Relaxed structures: amorphous C69H31 at 2.788 g/cm³

A learned potential made each cell by melting and quenching, and DFT then relaxed it at 0 K.

A cell of the glass, at a fixed density (C89H40), relaxed in r2SCAN+rVV10:
129
Lattice="8.7097 0 0 0 8.7097 0 0 0 8.7097" pbc="T T T"
C 4.724 5.107 0.106
C 5.651 0.59 0.315
C 0.58 0.832 0.331
H 6.356 2.476 0.336
H 0.288 3.009 0.275
C 3.325 5.545 0.304
H 7.42 7.178 0.263
H 4.896 4.097 0.397
H 7.137 3.996 0.628
H 8.615 4.806 0.566
C 5.668 6.049 0.727
C 7.947 0.332 0.946
C 2.987 0.566 1
H 5.112 6.952 1.023
C 6.679 3.15 1.106
C 0.519 6.813 1.117
C 7.899 7.489 1.165
H 4.437 2.926 1.303
C 2.334 3.305 1.32
C 1.61 0.87 1.445
C 0.292 5.318 1.449
C 5.293 0.647 1.647
H 5.831 3.493 1.646
C 2.87 5.515 1.747
H 8.61 2.811 1.785
H 3.282 7.509 1.754
C 1.641 4.612 1.918
C 3.97 0.639 2.018
C 1.683 2.217 2.005
C 3.735 3.338 1.992
C 6.366 5.666 1.957
C 7.613 2.57 2.088
C 7.611 1.02 2.251
C 2.673 6.855 2.348
C 1.268 7.299 2.333
C 7.804 5.448 2.449
C 7.19 6.874 2.355
C 3.874 4.719 2.537
C 1.215 0.073 2.676
C 6.266 0.537 2.718
H 3.788 2.664 2.827
C 5.295 5.173 2.915
H 5.313 7.448 2.894
C 8.593 0.488 3.182
H 0.773 6.787 3.16
C 6.316 7.745 3.17
C 3.593 0.756 3.319
C 1.503 2.604 3.269
C 1.651 4.089 3.381
H 5.644 4.277 3.404
C 7.485 3.155 3.461
C 7.881 4.641 3.722
H 5.225 5.897 3.703
H 4.099 7.38 3.716
C 2.24 0.46 3.773
C 3.061 4.521 3.8
C 3.103 6.969 3.762
H 8.318 2.636 3.907
C 5.901 1.256 4.011
C 6.294 2.667 4.173
H 3.551 3.755 4.341
C 0.595 4.555 4.34
C 4.461 1.112 4.432
C 1.704 1.703 4.421
C 8.217 0.475 4.53
H 0.84 5.57 4.608
C 3.167 5.746 4.56
H 8.35 6.945 4.606
C 2.412 7.974 4.612
C 6.435 7.669 4.66
H 4.216 5.755 4.793
C 7.198 5.302 4.904
C 6.78 0.427 4.958
H 5.481 7.406 5.104
C 0.546 1.374 5.247
C 7.495 6.732 5.222
C 3.9 2.18 5.345
C 5.987 3.261 5.343
C 2.601 2.406 5.359
C 1.285 7.643 5.422
H 7.603 2.54 5.457
H 4.475 4.71 5.535
C 4.305 0.256 5.638
C 0.409 0.028 5.687
C 0.604 3.763 5.708
C 3.356 8.072 5.733
C 6.612 4.479 5.758
C 8.562 2.479 5.892
C 2.602 5.836 5.973
C 1.328 6.518 6.139
C 4.813 2.938 6.214
C 6.432 0.698 6.339
C 1.939 3.367 6.273
H 0.131 4.419 6.403
C 3.585 6.879 6.438
C 4.237 4.286 6.481
C 5.173 0.436 6.708
C 2.798 4.546 6.686
C 7.86 7.093 6.717
C 8.427 8.503 6.947
C 4.756 6.544 6.962
H 5.052 2.443 7.148
C 6.403 4.719 7.174
C 0.361 6.349 7.242
H 5.469 7.301 7.178
C 7.437 0.853 7.312
H 2.239 1.578 7.349
C 8.136 2.176 7.287
H 6.994 6.995 7.338
C 5.019 5.179 7.371
H 7.404 2.907 7.535
H 0.14 5.339 7.528
C 1.799 2.515 7.62
H 2.616 0.111 7.679
H 6.353 3.765 7.663
H 7.174 5.262 7.675
C 4.677 0.487 8.026
C 0.693 8.479 8.037
C 2.499 4.667 8.141
C 0.497 2.206 8.296
H 1.456 4.873 8.275
H 2.078 6.995 8.348
C 3.367 0.35 8.417
H 3.672 2.918 8.438
C 1.011 7.122 8.418
C 6.948 0.586 8.647
C 2.652 3.259 8.578
H 6.32 6.393 8.674
H 3.366 6.579 8.699

A cell of the glass, at a fixed density (C89H40), relaxed in r2SCAN+rVV10:
129
Lattice="8.7097 0 0 0 8.7097 0 0 0 8.7097" pbc="T T T"
C 5.3 8.357 0.038
C 7.629 2.363 0.137
H 1.581 3.111 0.113
C 1.808 0.537 0.154
C 2.077 4.058 0.249
C 5.688 6.908 0.224
H 8.671 4.793 0.442
C 5.306 2.109 0.458
C 8.145 0.062 0.597
C 4.68 5.801 0.601
C 8.044 7.286 0.559
C 3.043 1.202 0.696
C 5.636 4.577 0.66
C 5.612 0.729 1.046
C 1.605 6.289 1.004
H 3.564 0.37 1.116
C 0.72 0.557 1.144
C 6.756 6.794 1.233
H 0.628 1.63 1.315
H 2.319 7.032 1.301
C 8.361 5.179 1.398
C 5.192 3.306 1.455
C 1.89 4.837 1.495
C 0.232 6.585 1.455
C 6.849 5.288 1.551
H 3.769 7.732 1.555
C 6.869 0.358 1.717
H 1.892 2.58 1.827
C 7.591 2.564 1.807
H 4.898 0.661 1.86
C 2.861 2.108 1.906
C 4.231 5.747 2.131
C 3.839 3.283 2.225
C 0.564 4.457 2.276
C 3.129 4.699 2.33
C 0.123 3.087 2.412
C 4.052 7.191 2.437
C 6.627 7.785 2.38
C 7.524 1.292 2.478
C 6.311 3.24 2.511
C 0.863 8.701 2.538
C 0.242 7.312 2.777
C 6.532 4.697 2.911
H 1.918 6.357 3.049
C 2.84 1.256 3.101
H 3.273 7.377 3.15
C 5.325 7.675 3.069
H 5.474 1.433 3.183
C 2.062 0.188 3.289
C 8.587 1.003 3.402
C 5.18 5.298 3.4
C 0.522 2.349 3.503
C 7.673 7.577 3.487
C 5.626 2.411 3.6
C 1.031 6.425 3.631
H 5.13 8.611 3.576
C 4.266 3.007 3.687
C 0.449 5.062 3.666
C 2.887 4.848 3.807
C 7.58 5.083 4.006
H 2.958 5.878 4.091
C 5.609 6.609 4.096
C 3.438 1.885 4.273
C 4.224 4.38 4.298
C 7.104 6.505 4.317
C 1.376 2.91 4.418
C 1.566 4.338 4.467
C 8.218 8.704 4.506
C 2.042 8.292 4.606
H 3.888 7.466 4.695
H 4.102 1.198 4.758
H 8.138 2.528 4.938
C 1.445 6.977 4.946
C 6.025 2.241 5.059
C 2.284 2.137 5.224
C 4.784 7.133 5.224
H 2.837 8.603 5.212
C 7.184 4.393 5.269
H 7.299 6.767 5.342
C 0.721 8.211 5.292
H 1.799 1.212 5.436
C 7.273 2.923 5.418
H 6.145 4.663 5.434
C 6.045 0.78 5.509
H 5.288 2.846 5.565
C 7.406 0.407 5.663
C 4.068 4.752 5.757
C 5.056 8.565 5.832
C 1.68 4.716 5.964
C 4.165 6.083 6.027
H 8.259 5.98 6.181
C 1.836 6.187 6.209
C 7.928 4.976 6.408
C 2.728 2.596 6.549
H 7.463 2.728 6.452
C 3.93 0.313 6.577
C 2.948 4.082 6.578
H 4.752 2.204 6.662
H 0.375 3.171 6.653
C 0.472 4.246 6.724
C 0.553 8.378 6.788
C 8.047 0.522 6.889
H 1.078 6.384 6.95
H 5.458 6.352 6.929
C 3.878 1.735 7.036
C 3.178 6.636 6.97
H 0.131 7.42 7.08
C 3.039 8.146 7.071
H 1.897 2.395 7.221
H 6.871 7.26 7.161
H 6.253 2.071 7.306
H 5.132 4.156 7.36
C 7.011 5.14 7.573
C 6.281 6.459 7.59
C 1.776 8.64 7.65
H 0.705 4.476 7.751
H 5.773 8.691 7.835
C 6.01 4.101 8.002
C 2.91 4.564 8.027
C 7.856 0.969 8.247
C 6.323 2.659 8.208
C 3.553 5.789 8.254
H 8.167 6.887 8.286
H 7.684 5.198 8.372
C 3.96 1.957 8.504
H 8.414 3.044 8.535
H 4.258 8.359 8.538
H 3.621 2.965 8.569
H 1.556 6.318 8.639

A cell of the glass, at a fixed density (C89H40), relaxed in r2SCAN+rVV10:
129
Lattice="8.7097 0 0 0 8.7097 0 0 0 8.7097" pbc="T T T"
C 3.475 4.684 0.229
C 8.309 7.923 0.187
C 2.103 4.037 0.325
C 3.485 0.563 0.383
C 8.164 2.023 0.413
H 4.202 3.912 0.42
H 6.305 5.025 0.492
C 5.888 0.745 0.585
C 0.773 1.35 0.676
H 8.376 5.131 0.832
C 7.088 7.339 0.802
C 6.327 3.214 1.026
C 3.233 1.642 1.121
C 4.403 6.833 1.064
C 0.399 8.708 1.207
C 3.721 5.657 1.277
H 1.703 7.014 1.421
C 1.731 8.091 1.353
C 5.631 1.975 1.483
H 5.843 4.02 1.543
C 1.859 2.016 1.593
C 7.652 2.749 1.571
C 6.253 8.371 1.555
C 1.579 3.511 1.697
C 4.25 2.274 1.931
H 4.108 3.347 1.893
C 0.03 3.623 1.989
C 7.609 6.651 2.106
C 5.137 7.466 2.052
C 7.056 0.431 2.51
C 6.726 1.823 2.535
H 1.151 6.146 2.501
C 8.463 0.088 2.562
C 3.416 5.247 2.552
C 2.325 8.64 2.62
H 6.344 4.951 2.656
H 3.381 8.462 2.67
C 8.495 4.661 2.766
C 1.881 1.345 2.925
C 2.206 4.367 2.872
C 7.256 5.45 2.915
C 8.312 7.431 2.991
C 1.034 5.298 3.155
H 8.639 2.019 3.295
H 5.137 3.936 3.337
C 5.052 6.895 3.302
C 0.47 1.095 3.391
C 4.175 2.023 3.416
H 1.827 8.079 3.371
C 4.125 5.904 3.548
H 2.338 6.751 3.539
H 4.552 1.017 3.615
C 6.522 2.427 3.898
C 2.768 2.125 3.962
C 5.162 3.058 3.969
H 7.311 3.151 4.058
H 0.241 3.435 4.066
C 2.365 3.596 4.169
H 6.451 8.135 4.178
C 7.15 6.095 4.283
H 3.565 8.146 4.321
C 8.448 6.843 4.415
C 6.011 7.172 4.361
C 0.919 5.871 4.542
C 2.256 6.558 4.584
H 7.412 0.678 4.75
C 0.658 0.918 4.79
C 0.993 3.484 4.822
H 5.679 0.791 4.915
C 6.596 1.36 4.929
H 6.513 4.22 4.861
C 3.516 5.756 4.881
C 2.916 7.806 5.129
C 3.377 4.279 5.221
C 4.615 3.379 5.322
C 6.875 5.103 5.333
C 2.432 1.629 5.42
C 2.05 0.207 5.45
C 1.038 2.192 5.479
H 4.185 2.423 5.483
C 0.646 4.728 5.663
C 5.348 7.003 5.704
C 8.561 7.555 5.761
C 0.688 0.024 5.911
H 6.715 1.761 5.908
C 3.913 6.924 5.915
C 5.861 5.736 6.138
H 3.066 2.002 6.184
C 7.974 4.853 6.251
H 0.264 6.755 6.395
H 7.987 2.545 6.486
H 3.898 0.54 6.565
H 5.616 0.635 6.638
H 6.399 3.219 6.555
C 2.881 4.535 6.574
C 7.434 7.948 6.593
C 0.268 2.183 6.709
C 5.349 3.447 6.652
C 1.585 4.732 6.799
C 6.349 7.131 6.813
H 1.726 7.278 7.03
C 0.372 0.756 7.16
C 4.723 0.909 7.154
C 5.271 4.86 7.202
H 0.715 2.875 7.391
C 3.713 6.701 7.417
C 4.628 2.405 7.476
H 3.58 2.694 7.468
C 7.673 5.08 7.563
C 3.827 5.164 7.552
C 7.882 0.085 7.726
H 2.147 1.606 7.716
H 6.675 1.811 7.677
C 2.392 7.218 7.868
C 1.467 0.882 8.138
C 1.188 4.753 8.165
C 6.311 5.346 8.191
C 6.134 6.826 8.28
C 7.086 1.154 8.423
C 4.727 7.318 8.435
C 4.74 0.189 8.484
H 4.876 2.51 8.499
H 8.307 2.865 8.471
H 2.245 3.122 8.464
C 8.659 5.046 8.529
H 1.962 6.452 8.495
H 0.197 7.097 8.527
H 6.375 3.383 8.683
C 2.326 8.472 8.699

A cell of the glass, at a fixed density (C89H40), relaxed in r2SCAN+rVV10:
129
Lattice="8.7097 0 0 0 8.7097 0 0 0 8.7097" pbc="T T T"
C 6.502 4.999 0.094
C 2.751 4.609 0.25
C 2.657 6.175 0.239
C 5.176 0.572 0.281
C 3.097 1.855 0.323
C 1.529 1.7 0.361
C 5.429 2.071 0.511
H 4.692 6.676 0.599
H 7.08 6.938 0.615
H 8.652 2.932 0.802
C 4.12 4.213 0.798
C 8.065 0.287 0.863
C 0.537 5.149 0.859
H 1.453 8.437 0.891
C 3.722 6.816 1.046
H 0.79 7.241 1.005
H 8.074 7.92 0.952
C 0.855 0.584 1.138
C 4.151 2.67 1.06
C 0.972 2.842 1.104
C 1.617 4.155 1.075
C 1.384 6.378 1.148
H 3.512 7.88 1.085
H 7.245 2.845 1.394
H 5.806 7.61 1.453
C 5.677 8.667 1.53
C 6.47 2.142 1.612
C 6.864 4.899 1.577
C 6.947 0.725 1.763
C 8.177 4.932 1.862
H 1.999 4.296 2.053
C 4.345 4.863 2.181
C 3.604 6.11 2.323
H 7.219 7.051 2.292
H 5.03 0.114 2.378
C 4.282 2.316 2.498
C 1.018 0.947 2.566
H 4.027 1.267 2.56
C 1.025 2.443 2.562
C 2.05 6.314 2.598
C 5.814 4.944 2.71
H 2.814 8.379 2.727
H 7.146 0.542 2.768
H 2.027 0.732 2.805
C 5.751 2.47 2.924
H 1.997 2.759 2.916
H 3.862 4.256 2.931
H 7.759 2.738 3.12
H 3.602 2.832 3.133
C 8.648 4.636 3.247
H 0.405 7.048 3.328
C 7.066 7.207 3.345
H 4.814 7.557 3.311
C 0.014 3.073 3.434
C 2.656 7.59 3.43
H 2.017 4.432 3.511
C 3.988 6.903 3.484
H 6.336 7.979 3.48
H 7.956 1.005 3.611
H 5.96 1.649 3.599
C 1.391 5.309 3.566
C 0.143 0.43 3.653
C 6.015 3.781 3.675
H 2.896 1.465 3.766
C 6.461 5.908 3.837
C 8.421 7.663 3.862
C 7.489 4.88 4.169
C 2.975 1.634 4.825
C 0.2 2.564 4.913
C 3.607 3.981 4.901
C 4.162 6.377 4.877
C 2.356 7.995 4.898
C 0.576 1.039 4.955
C 5.093 3.699 4.961
C 1.681 5.685 5.012
C 4.349 1.272 5.146
C 2.627 3.038 5.09
C 5.634 5.997 5.194
C 3.184 5.324 5.327
C 4.738 8.688 5.261
C 1.982 0.686 5.381
C 1.289 3.378 5.356
C 8.672 7.506 5.353
C 6.078 8.321 5.425
C 7.021 0.591 5.521
C 1.369 7.073 5.487
C 3.732 7.648 5.537
C 6.636 1.882 5.604
C 5.25 2.317 5.587
C 8.037 5.085 5.572
C 0.83 4.728 5.751
C 8.415 0.235 5.866
C 7.661 2.809 5.909
C 5.699 4.669 5.982
C 6.373 7.017 6.038
C 7.842 6.514 6.106
C 7.162 4.191 6.384
H 4.929 2.535 6.635
H 1.526 7.051 6.555
C 2.166 0.855 6.847
H 8.14 2.426 6.791
C 3.373 5.205 6.821
C 3.457 7.589 6.968
H 5.741 0.659 7.105
H 0.899 2.534 7.214
H 2.764 3.263 7.226
C 1.102 4.548 7.174
C 4.776 4.782 7.154
C 0.015 0.479 7.321
C 3.148 0.145 7.513
C 2.47 4.28 7.529
C 3.035 6.47 7.534
C 1.127 1.527 7.603
C 8.205 6.349 7.621
C 6.027 7.309 7.55
H 5.001 7.05 7.699
H 0.552 8.322 7.653
C 6.134 0.089 7.913
C 7.469 4.224 7.925
H 0.212 7.068 7.95
H 3.177 2.37 8.064
C 0.054 5.008 8.09
C 7.549 0.651 8.218
H 7.373 1.717 8.25
H 5.705 2.542 8.284
H 7.543 3.209 8.273
C 6.909 6.462 8.385
C 5.116 4.639 8.453
C 3.734 0.623 8.65

A cell of the glass, at a fixed density (C89H40), relaxed in r2SCAN+rVV10:
129
Lattice="8.7097 0 0 0 8.7097 0 0 0 8.7097" pbc="T T T"
H 5.861 4.504 0.122
C 2.14 2.808 0.242
C 3.758 4.904 0.181
C 4.963 3.91 0.307
C 0.682 2.53 0.377
C 2.994 1.783 0.47
H 6.758 2.59 0.585
C 0.156 3.891 0.578
C 0.455 6.03 0.703
H 2.029 6.555 0.801
H 5.252 1.234 0.864
C 1.286 4.778 0.939
C 3.358 8.155 0.869
C 2.533 0.596 1.048
C 5.093 6.877 1.014
H 7.143 4.724 1.23
C 3.999 5.853 1.347
C 7.053 0.252 1.368
C 0.407 1.522 1.395
C 2.836 6.839 1.411
C 1.263 0.513 1.546
C 7.072 2.717 1.626
C 7.846 4.017 1.641
C 6.357 6.613 1.643
C 5.52 0.569 1.666
C 8.667 6.691 1.74
C 7.427 7.5 1.686
C 4.557 8.147 1.694
C 4.838 3.626 1.788
H 3.894 3.117 1.868
C 7.804 1.46 1.995
H 0.917 8.346 2.041
H 2.872 4.214 2.172
C 1.866 4.5 2.349
C 4.725 5.006 2.397
C 5.893 2.835 2.514
C 6.057 5.596 2.491
H 1.226 2.442 2.675
H 3.394 2.068 2.82
C 5.413 1.443 2.926
C 2.578 6.971 2.862
C 8.187 4.728 3.049
C 0.282 6.043 3.052
H 1.835 7.705 3.092
C 3.902 7.847 3.126
C 1.354 3.366 3.218
C 1.795 5.674 3.305
C 6.82 4.969 3.549
H 2.324 0.49 3.564
C 7.732 1.4 3.561
C 4.032 1.631 3.573
H 0.016 7.995 3.575
C 6.433 0.707 3.742
C 6.329 3.532 3.795
C 4.386 4.921 3.843
C 5.067 7.348 3.769
C 3.348 0.339 3.898
H 8.605 0.872 3.929
H 2.201 3.211 3.858
C 0.104 3.757 4.009
H 3.345 4.835 3.978
C 8.543 7.025 4.046
C 6.211 8.098 4.045
C 7.635 2.779 4.249
C 4.979 6.139 4.495
C 5.033 3.762 4.577
H 1.22 2.118 4.68
C 7.185 7.194 4.682
C 4.165 2.553 4.793
C 6.471 5.844 4.775
C 1.825 5.312 4.9
H 5.947 1.612 5.129
H 1.226 0.138 5.201
H 7.607 2.592 5.315
C 0.511 4.593 5.259
H 8.504 5.375 5.345
C 0.539 7.236 5.307
C 3.243 0.065 5.394
C 1.775 6.698 5.428
H 8.272 1.079 5.648
C 5.068 1.842 5.734
C 1.645 2.086 5.664
C 2.938 2.959 5.721
C 4.276 6.443 5.745
H 5.246 8.523 5.839
C 1.937 0.635 5.874
C 3.033 7.298 5.891
C 7.94 7.744 5.918
C 5.317 4.205 6.019
H 7.355 4.391 6.039
C 2.795 4.469 5.981
C 6.525 5.052 6.023
C 4.498 0.542 6.142
H 6.681 0.644 6.139
C 7.717 0.443 6.299
H 5.031 6.998 6.263
C 4.133 5.12 6.427
C 0.683 2.584 6.681
H 3.283 2.664 6.707
C 5.565 2.871 6.755
C 0.628 4.032 6.781
H 7.665 7.138 6.758
H 6.646 2.744 6.864
H 6.568 5.666 6.908
C 1.722 0.011 7.215
C 1.923 4.628 7.194
H 1.738 5.68 7.226
H 0.239 6.398 7.325
C 2.704 7.623 7.335
H 0.748 8.295 7.364
C 4.49 0.515 7.631
H 5.767 7.143 7.643
C 8.017 0.84 7.699
C 0.149 1.95 7.774
H 7.381 4.048 7.802
C 4.255 5.622 7.791
H 2.248 6.798 7.844
H 5.549 0.459 7.869
C 8.378 4.438 7.927
H 1.837 0.726 7.986
C 4.902 2.819 8.068
C 8.442 5.926 8.149
C 4.899 6.881 8.23
C 3.837 8.008 8.155
H 6.73 8.105 8.197
C 4.135 1.765 8.325
H 7.471 6.381 8.304
C 7.266 0.212 8.626
C 2.377 4.264 8.628

A cell of the glass, at a fixed density (C89H40), relaxed in r2SCAN+rVV10:
129
Lattice="8.7097 0 0 0 8.7097 0 0 0 8.7097" pbc="T T T"
C 0.664 4.62 0.124
H 8.302 8.342 0.057
C 2.832 0.172 0.185
C 3.295 1.496 0.311
C 2.998 3.909 0.27
C 7.595 6.208 0.296
C 0.438 0.163 0.439
C 5.214 5.362 0.378
C 5.245 2.91 0.527
C 6.657 4.992 0.453
C 0.02 1.573 0.653
H 0.813 3.747 0.727
C 7.282 1.698 0.824
C 4.535 1.731 0.892
H 7.202 7.041 0.856
C 0.163 5.762 1.041
C 2.56 6.69 1.084
C 3.293 7.987 1.05
H 5.733 3.23 1.436
C 5.203 0.762 1.535
H 0.58 1.937 1.517
H 8.322 3.285 1.527
C 1.162 6.815 1.493
C 6.629 0.869 1.729
C 2.895 4.227 1.706
H 6.179 7.404 1.672
C 0.779 8.209 1.744
C 4.797 5.842 1.777
H 2.423 1.547 1.864
C 6.854 4.717 1.891
C 3.302 5.59 1.954
C 4.372 8.348 1.966
H 1.701 8.683 2.029
C 5.26 7.217 2.194
C 7.906 3.844 2.316
C 8.194 5.274 2.275
H 1.134 3.514 2.531
H 4.414 3.381 2.602
C 5.668 5.058 2.736
C 7.318 0.201 2.832
C 2.198 3.459 2.761
C 2.487 1.96 2.852
C 8.618 8.48 2.906
H 3.051 5.823 2.964
H 5.521 1.916 3.113
H 8.266 5.9 3.135
H 1.619 1.466 3.328
H 7.257 2.166 3.326
H 2.672 8.299 3.274
C 4.82 4.034 3.354
C 3.682 8.656 3.374
C 7.748 3.11 3.532
C 3.637 1.367 3.564
C 5.626 7.296 3.659
H 0.044 2.803 3.803
H 1.214 5.871 3.835
C 6.136 5.933 3.817
H 1.459 7.65 3.878
C 4.93 1.837 4.035
H 2.732 6.638 3.969
C 0.564 8.18 4.09
C 6.612 8.523 4.061
C 2.344 3.996 4.185
H 0.337 4.494 4.307
C 3.834 4.324 4.407
C 4.399 7.794 4.403
C 1.217 5.052 4.54
H 8.316 1.46 4.61
C 4.97 3.226 4.606
C 7.109 3.853 4.594
H 1.153 2.294 4.738
C 6.795 5.216 4.744
C 5.793 0.875 4.837
C 3.353 6.834 4.826
H 2.784 2.081 4.969
H 7.414 6.841 4.993
C 2.007 2.859 5.071
C 3.974 5.528 5.277
C 7.316 7.864 5.277
H 4.998 5.785 5.376
C 0.103 8.106 5.502
C 8.141 1.683 5.643
C 6.232 3.203 5.555
C 4.978 8.585 5.564
C 2.429 7.635 5.67
H 8.506 2.676 5.842
C 6.613 1.789 5.863
C 2.61 0.204 6.043
C 1.001 5.55 6.001
H 4.07 1.733 6.102
C 6.753 5.371 6.201
C 1.2 7.049 6.189
C 3.954 0.673 6.286
C 0.173 0.643 6.375
C 1.938 3.257 6.429
C 6.165 7.926 6.358
C 3.606 5.139 6.625
H 4.253 3.11 6.812
C 6.096 4.134 6.766
C 2.121 4.672 6.792
C 8.249 5.373 6.762
C 1.581 0.847 6.922
H 3.677 7.254 6.907
C 6.235 6.562 7.006
H 8.29 0.436 7.248
H 0.113 3.384 7.201
C 4.593 4.079 7.152
C 6.381 1.539 7.308
C 1.931 2.259 7.329
H 4.064 0.589 7.353
H 8.08 7.494 7.366
C 3.756 6.363 7.49
C 6.23 0.13 7.572
C 7.659 6.549 7.593
C 8.384 4.216 7.711
C 1.456 7.207 7.707
H 5.274 0.019 8.075
C 6.976 3.882 8.079
C 5.107 6.422 8.064
H 0.607 6.847 8.206
C 1.598 8.641 8.157
C 2.03 4.883 8.255
C 2.515 6.296 8.332
H 6.881 8.464 8.341
H 0.294 2.179 8.519
C 2.602 2.54 8.533
C 6.523 2.473 8.478
C 4.49 4.074 8.637
H 5.174 7.337 8.626
